Relaxed structures from a DFT study of the aqueous equilibrium [Sn(H2O)5]²⁺ + C6H5N3 ⇌ [Sn(C6H5N3)(H2O)3]²⁺ + 2 H2O; ligand, in any protonation state: benzotriazole

They can include metastable forms and fragments. Learned potentials proposed many of the starting structures.

A dissolved species (6 C, 11 H, 3 N, 3 O and 1 Sn atoms, charge +2, singlet), relaxed in B3LYP-D4 in a continuum of water:
24
pbc="F F F"
Sn 0.459 -0.154 -2.658
C -0.386 0.1 1.774
C -0.223 -0.346 3.096
C 0.614 -1.439 3.263
C 1.267 -2.07 2.167
C 1.105 -1.63 0.864
C 0.258 -0.522 0.684
N -0.126 0.172 -0.437
N -0.932 1.141 -0.109
N -1.099 1.114 1.198
H -0.724 0.142 3.932
H 0.781 -1.832 4.268
H 1.913 -2.927 2.367
H 1.602 -2.108 0.018
O 2.022 1.621 -1.897
O -0.948 1.673 -2.865
O -1.742 -1.245 -2.481
H -1.705 1.806 1.642
H 2.585 1.971 -2.609
H 1.608 2.401 -1.489
H -0.539 2.45 -3.286
H -1.255 1.971 -1.981
H -2.466 -0.695 -2.133
H -2.068 -1.594 -3.328

A dissolved species (6 C, 15 H, 3 N, 5 O and 1 Sn atoms, charge +2, singlet), relaxed in B3LYP-D4 in a continuum of water:
30
pbc="F F F"
Sn -2.216 -1.597 -0.347
C 2.406 0.486 -1.025
C 3.698 0.827 -1.459
C 4.301 1.882 -0.791
C 3.655 2.578 0.269
C 2.381 2.24 0.695
C 1.755 1.17 0.026
N 0.523 0.589 0.192
N 0.395 -0.373 -0.667
N 1.497 -0.459 -1.405
H 4.191 0.293 -2.272
H 5.307 2.192 -1.085
H 4.185 3.4 0.755
H 1.88 2.769 1.507
O -0.475 -2.587 1.479
O -2.429 0.455 -1.869
O -4.546 -0.841 -0.263
O -3.256 -2.424 1.764
O -1.932 0.165 1.074
H 1.569 -1.169 -2.135
H 0.172 -1.929 1.781
H 0.058 -3.299 1.09
H -2.36 1.289 -1.376
H -1.712 0.492 -2.523
H -4.838 -0.547 0.616
H -4.715 -0.09 -0.857
H -3.944 -3.099 1.639
H -2.518 -2.874 2.212
H -2.038 -0.063 2.014
H -0.995 0.523 0.961

A dissolved species (6 C, 13 H, 3 N, 4 O and 1 Sn atoms, charge +2, singlet), relaxed in B3LYP-D4 in a continuum of water:
27
pbc="F F F"
Sn -2.731 -0.002 -0.224
C 1.682 0.814 0.889
C 2.834 1.546 1.226
C 3.939 0.796 1.591
C 3.917 -0.629 1.623
C 2.784 -1.349 1.29
C 1.648 -0.603 0.917
N 0.394 -0.998 0.54
N -0.3 0.069 0.295
N 0.429 1.163 0.492
H 2.849 2.636 1.202
H 4.864 1.31 1.865
H 4.824 -1.159 1.92
H 2.759 -2.44 1.312
O -4.272 -1.233 -1.919
O -1.855 0.213 -2.352
O -1.832 2.523 -0.419
O -1.847 -2.216 -0.396
H -0.013 2.073 0.31
H -5.207 -0.992 -1.813
H -4.243 -2.196 -1.792
H -2.199 -0.459 -2.967
H -0.888 0.216 -2.454
H -2.381 3.138 0.095
H -1.862 2.857 -1.331
H -2.355 -2.88 0.101
H -0.939 -2.199 -0.001

A dissolved species (6 C, 9 H, 3 N, 2 O and 1 Sn atoms, charge +2, singlet), relaxed in B3LYP-D4 in a continuum of water:
21
pbc="F F F"
Sn -0.122 -2.96 -0.335
C -0.358 1.465 0.463
C -0.617 2.785 0.061
C -1.01 2.945 -1.258
C -1.143 1.844 -2.15
C -0.888 0.542 -1.753
C -0.489 0.369 -0.415
N -0.16 -0.749 0.315
N 0.15 -0.412 1.536
N 0.039 0.894 1.641
H -0.513 3.625 0.749
H -1.227 3.949 -1.631
H -1.457 2.038 -3.178
H -0.988 -0.307 -2.43
O 2.129 -2.557 -0.398
O 0.106 -3.157 1.924
H 0.717 -3.845 2.245
H 2.686 -3.3 -0.694
H 2.551 -2.2 0.406
H 0.353 -2.317 2.368
H 0.24 1.346 2.535

A dissolved species with 12 outer waters (6 C, 35 H, 3 N, 15 O and 1 Sn atoms, charge +2, singlet), relaxed in B3LYP-D4 in a continuum of water:
60
pbc="F F F"
Sn 1.411 -1.783 -1.073
C 0.867 -1.443 3.405
C 1.033 -1.974 4.696
C 1.803 -3.123 4.782
C 2.39 -3.731 3.637
C 2.228 -3.208 2.365
C 1.449 -2.04 2.264
N 1.079 -1.27 1.19
N 0.336 -0.282 1.6
N 0.199 -0.363 2.911
H 0.581 -1.506 5.571
H 1.967 -3.583 5.76
H 2.986 -4.636 3.772
H 2.675 -3.67 1.483
O 2.726 0.211 -0.907
O -0.141 -0.277 -1.567
O -0.601 -3.057 -0.424
H -0.42 0.347 3.374
H 2.931 0.53 -1.827
H 2.299 0.978 -0.443
H 0.115 0.461 -2.205
H -1.028 -0.617 -1.873
H -1.353 -2.54 -0.048
H -0.959 -3.44 -1.264
O -2.565 2.458 -1.339
H -1.696 2.922 -1.384
H -2.571 1.873 -2.114
O -0.048 3.586 -1.378
H 0.167 4.53 -1.404
H 0.508 3.185 -0.661
O 3.013 0.982 -3.48
H 2.081 1.302 -3.55
H 3.567 1.755 -3.666
O -2.548 -1.21 -2.315
H -2.887 -1.374 -1.401
H -3.163 -0.584 -2.727
O -1.687 1.518 3.586
H -1.371 2.42 3.744
H -2.018 1.517 2.658
O -2.862 -1.63 0.339
H -2.75 -0.694 0.646
H -3.593 -2.007 0.85
O -1.858 1.415 -4.824
H -2.554 2.044 -4.574
H -2.247 0.542 -4.655
O -1.575 -3.722 -2.894
H -2.263 -4.4 -2.975
H -2.054 -2.863 -2.886
O -2.219 0.949 0.911
H -2.392 1.501 0.105
H -1.283 0.685 0.837
O 2.954 3.454 2.302
H 2.926 4.422 2.24
H 3.896 3.232 2.226
O 1.428 2.204 0.418
H 1.981 2.666 1.096
H 0.861 1.584 0.913
O 0.388 1.667 -3.263
H -0.394 1.622 -3.865
H 0.254 2.466 -2.698

A dissolved species with 12 outer waters (6 C, 37 H, 3 N, 16 O and 1 Sn atoms, charge +2, singlet), relaxed in B3LYP-D4 in a continuum of water:
63
pbc="F F F"
Sn -1.325 0.856 1.907
C 3.357 1.728 2.255
C 4.581 2.417 2.171
C 5.706 1.703 2.553
C 5.633 0.355 3.004
C 4.429 -0.324 3.088
C 3.274 0.387 2.704
N 1.955 0.017 2.664
N 1.275 1.035 2.229
N 2.068 2.067 1.976
H 4.635 3.449 1.826
H 6.684 2.188 2.508
H 6.558 -0.152 3.29
H 4.367 -1.357 3.433
O -3.059 -0.631 1.23
O -0.448 0.381 -0.132
O 0.709 4.191 1.006
O -0.542 -1.13 2.68
H 1.632 2.957 1.602
H -3.53 -0.29 0.428
H -2.695 -1.527 1.016
H -1.06 -0.074 -0.798
H 0.396 -0.152 -0.143
H 0.004 4.368 1.671
H 0.245 3.826 0.218
H -0.812 -1.91 2.103
H 0.444 -1.107 2.755
O -2.375 -5.365 2.031
H -2.076 -5.525 2.94
H -3.34 -5.46 2.073
O -1.258 -1.782 -5.581
H -0.85 -1.77 -6.46
H -0.703 -2.404 -5.045
O -0.274 -2.914 -1.374
H -0.914 -2.205 -1.626
H 0.504 -2.419 -1.039
O -1.587 -2.919 1.074
H -1.871 -3.803 1.412
H -1.109 -3.068 0.224
O -4.205 0.389 -1.002
H -5.139 0.317 -1.251
H -3.84 1.182 -1.479
O -1.91 -0.82 -1.938
H -1.742 -0.317 -2.774
H -2.84 -0.622 -1.692
O -0.49 2.954 -1.209
H -0.33 2.03 -0.91
H 0.113 3.088 -1.956
O -1.174 4.626 2.992
H -1.823 3.904 3.022
H -1.709 5.429 2.89
O -1.477 0.559 -4.244
H -0.61 0.992 -4.25
H -1.372 -0.246 -4.817
O -2.967 2.341 -2.438
H -2.149 2.629 -1.972
H -2.63 1.785 -3.167
O 0.215 -3.533 -4.042
H 1.167 -3.447 -4.204
H 0.103 -3.353 -3.077
O 1.695 -1.222 -0.251
H 2.026 -1.399 0.645
H 2.462 -0.903 -0.752
